Relaxed point defects in SnPOF7 (Pbca)

Each is one defect in a periodic cell, named by the atoms that it adds and removes. Nearby atoms may have rearranged, and its site needn't be the most stable one. Unless it was free, the lattice is the bulk crystal's, which may come from another functional.

Sb in place of one Sn atom (F56O8P8SbSn7, charge +1), loosely relaxed in r2SCAN+rVV10:
80
Lattice="-10.0151 0 0 0 0 -10.4497 0 -11.0096 0" pbc="T T T"
F -7.976 -1.295 -10.175
F -7.156 -6.959 -10.126
F -1.934 -6.771 -10.126
F -3.117 -1.327 -10.109
Sb -8.562 -10.562 -9.964
Sn -6.577 -5.118 -9.928
O -9.391 -8.735 -9.802
O -5.66 -3.208 -9.775
F -9.585 -6.312 -9.258
F -4.655 -5.767 -9.296
F -0.304 -0.237 -9.337
F -5.417 -0.826 -9.115
P -9.51 -7.705 -8.728
P -5.507 -2.263 -8.664
F -8.035 -10.456 -8.197
F -7.026 -4.985 -8.066
F -3.369 -7.717 -7.952
F -0.721 -7.94 -7.898
F -1.648 -2.145 -7.901
F -5.713 -7.945 -7.767
F -8.372 -7.75 -7.752
F -4.291 -2.507 -7.81
F -9.326 -2.439 -7.787
F -6.652 -2.255 -7.683
F -2.927 -10.436 -7.6
F -1.994 -4.875 -7.632
P -4.477 -7.709 -6.927
P -0.517 -2.198 -6.902
F -4.575 -6.283 -6.462
F -9.666 -5.745 -6.41
F -0.368 -0.774 -6.434
F -5.308 -0.243 -6.37
O -4.335 -8.696 -5.853
Sn -1.577 -5.088 -5.762
O -0.647 -3.185 -5.83
Sn -3.396 -10.578 -5.736
F -2.106 -6.933 -5.617
F -6.965 -6.744 -5.599
F -7.996 -1.208 -5.597
F -2.834 -1.396 -5.516
F -1.909 -9.726 -4.881
F -7.087 -9.578 -4.949
F -3.069 -4.258 -4.902
F -7.915 -4.044 -4.927
Sn -8.445 -5.884 -4.747
Sn -6.518 -0.395 -4.695
O -9.362 -7.804 -4.647
O -5.613 -2.29 -4.564
F -4.612 -10.736 -4.063
F -0.361 -5.257 -4.098
F -9.56 -10.214 -4.003
F -5.46 -4.722 -4
P -9.467 -8.779 -3.56
P -5.519 -3.304 -3.508
F -8.023 -6.064 -2.875
F -7.007 -0.507 -2.832
F -3.306 -8.795 -2.699
F -0.653 -8.56 -2.667
F -1.652 -3.298 -2.711
F -8.322 -8.773 -2.571
F -5.667 -8.504 -2.624
F -9.303 -3.106 -2.586
F -4.297 -3.133 -2.636
F -6.654 -3.275 -2.512
F -3.002 -6.066 -2.372
F -1.995 -0.557 -2.449
P -4.468 -8.756 -1.744
P -0.511 -3.309 -1.732
F -4.634 -10.18 -1.268
F -0.425 -4.712 -1.21
F -9.613 -10.704 -1.142
F -5.366 -5.262 -1.136
O -0.618 -2.277 -0.677
O -4.349 -7.805 -0.635
Sn -1.672 -0.495 -0.561
Sn -3.427 -5.899 -0.502
F -7.094 -9.787 -0.301
F -2.066 -9.656 -0.285
F -8.059 -4.229 -0.303
F -2.87 -4.066 -0.301

Sb in place of one Sn atom (F56O8P8SbSn7, charge -1), loosely relaxed in r2SCAN+rVV10:
80
Lattice="-10.0151 0 0 0 0 -10.4497 0 -11.0096 0" pbc="T T T"
Sb -8.293 -10.668 -10.288
F -1.85 -6.758 -10.162
F -7.115 -6.89 -10.089
F -7.809 -1.542 -10.135
F -2.967 -1.31 -9.952
O -9.47 -8.531 -9.943
Sn -6.469 -5.089 -9.931
O -5.55 -3.165 -9.826
F -0.142 -0.286 -9.539
F -4.574 -5.697 -9.319
F -5.34 -0.767 -9.183
F -9.572 -6.14 -9.106
P -9.559 -7.629 -8.811
P -5.464 -2.197 -8.73
F -7.893 -10.496 -8.403
F -6.875 -4.869 -8.055
F -0.759 -7.827 -7.92
F -3.373 -7.665 -7.934
F -1.601 -2.124 -7.918
F -5.727 -7.887 -7.832
F -8.437 -7.751 -7.787
F -9.272 -2.422 -7.79
F -4.286 -2.435 -7.812
F -6.627 -2.189 -7.767
F -3.008 -10.365 -7.553
F -1.983 -4.823 -7.612
P -4.519 -7.664 -6.957
P -0.467 -2.158 -6.929
F -4.626 -6.238 -6.488
F -0.336 -0.731 -6.47
F -9.662 -5.718 -6.364
F -5.364 -0.23 -6.345
O -4.415 -8.644 -5.871
O -0.612 -3.134 -5.842
Sn -3.464 -10.518 -5.692
Sn -1.56 -5.032 -5.749
F -7.001 -6.798 -5.576
F -2.16 -6.85 -5.586
F -8.029 -1.285 -5.516
F -2.845 -1.323 -5.506
F -7.192 -9.597 -4.936
F -1.991 -9.632 -4.857
F -3.065 -4.157 -4.944
F -7.878 -4.117 -4.876
Sn -8.47 -5.942 -4.697
Sn -6.566 -0.384 -4.669
O -9.47 -7.795 -4.566
O -5.626 -2.277 -4.537
F -4.683 -10.716 -4.054
F -9.678 -10.218 -4.077
F -0.363 -5.233 -4.082
F -5.414 -4.699 -3.973
P -9.641 -8.819 -3.529
P -5.503 -3.283 -3.476
F -8.029 -6.115 -2.834
F -7.017 -0.524 -2.793
F -0.867 -8.632 -2.702
F -1.641 -3.443 -2.701
F -4.289 -3.076 -2.61
F -8.532 -8.843 -2.503
F -5.89 -8.671 -2.459
F -3.661 -8.722 -2.478
F -2.913 -6.042 -2.473
F -6.644 -3.283 -2.49
F -9.325 -3.139 -2.537
F -2.377 -0.862 -2.339
P -0.531 -3.408 -1.679
F -9.958 -11.005 -1.573
P -4.804 -8.93 -1.376
F -4.374 -10.423 -1.252
F -5.332 -5.26 -1.187
F -0.358 -4.836 -1.232
Sn -3.391 -6.041 -0.604
O -0.7 -2.433 -0.606
Sn -1.628 -0.473 -0.599
O -4.376 -7.786 -0.475
F -2.847 -4.195 -0.392
F -6.005 -9.325 -0.313
F -7.97 -4.249 -0.329
F -2.066 -9.653 -0.238

Sb in place of one Sn atom (F56O8P8SbSn7, atomic moments summing to 0.9 μB), loosely relaxed in r2SCAN+rVV10:
80
Lattice="-10.0151 0 0 0 0 -10.4497 0 -11.0096 0" pbc="T T T"
F -7.145 -6.877 -10.165
F -7.774 -1.343 -10.175
Sb -8.411 -10.547 -10.063
F -1.924 -6.778 -10.138
F -3.063 -1.319 -10.071
O -9.44 -8.536 -9.905
Sn -6.553 -5.062 -9.936
O -5.601 -3.178 -9.8
F -0.38 -0.266 -9.369
F -4.646 -5.772 -9.307
F -9.583 -6.135 -9.162
F -5.347 -0.783 -9.132
P -9.532 -7.594 -8.785
P -5.478 -2.216 -8.699
F -8.027 -10.451 -8.203
F -6.978 -4.914 -8.064
F -0.726 -7.816 -7.905
F -3.364 -7.721 -7.943
F -1.655 -2.213 -7.931
F -5.716 -7.939 -7.805
F -8.389 -7.69 -7.797
F -4.292 -2.484 -7.806
F -9.316 -2.439 -7.842
F -6.642 -2.212 -7.738
F -3.003 -10.423 -7.614
F -1.986 -4.926 -7.613
P -0.506 -2.211 -6.958
P -4.495 -7.711 -6.946
F -4.588 -6.284 -6.481
F -0.39 -0.785 -6.494
F -9.644 -5.752 -6.36
F -5.356 -0.246 -6.36
O -4.37 -8.691 -5.861
O -0.609 -3.192 -5.872
Sn -3.432 -10.582 -5.746
Sn -1.55 -5.082 -5.744
F -2.865 -1.401 -5.552
F -2.117 -6.91 -5.538
F -6.951 -6.766 -5.545
F -8.039 -1.243 -5.544
F -1.943 -9.73 -4.9
F -7.115 -9.585 -4.88
F -3.042 -4.225 -4.91
F -7.875 -4.089 -4.877
Sn -8.44 -5.919 -4.69
Sn -6.553 -0.407 -4.682
O -9.365 -7.81 -4.569
O -5.627 -2.299 -4.567
F -4.636 -10.744 -4.072
F -0.346 -5.251 -4.071
F -9.605 -10.22 -4.002
F -5.409 -4.711 -3.964
P -9.503 -8.807 -3.503
P -5.51 -3.288 -3.49
F -8.005 -6.087 -2.822
F -6.988 -0.541 -2.809
F -3.337 -8.789 -2.723
F -1.654 -3.373 -2.704
F -5.688 -8.564 -2.584
F -0.705 -8.574 -2.641
F -9.322 -3.107 -2.577
F -4.299 -3.065 -2.617
F -8.373 -8.832 -2.498
F -6.652 -3.283 -2.505
F -3.002 -6.095 -2.391
F -2.208 -0.698 -2.377
P -4.466 -8.806 -1.726
P -0.52 -3.351 -1.71
F -9.819 -10.867 -1.342
F -4.583 -10.239 -1.284
F -5.347 -5.243 -1.152
F -0.393 -4.776 -1.241
O -4.353 -7.831 -0.635
O -0.658 -2.366 -0.634
Sn -1.624 -0.471 -0.554
Sn -3.433 -5.938 -0.519
F -2.18 -9.64 -0.382
F -8.035 -4.173 -0.31
F -2.861 -4.114 -0.311
F -6.785 -9.679 -0.142
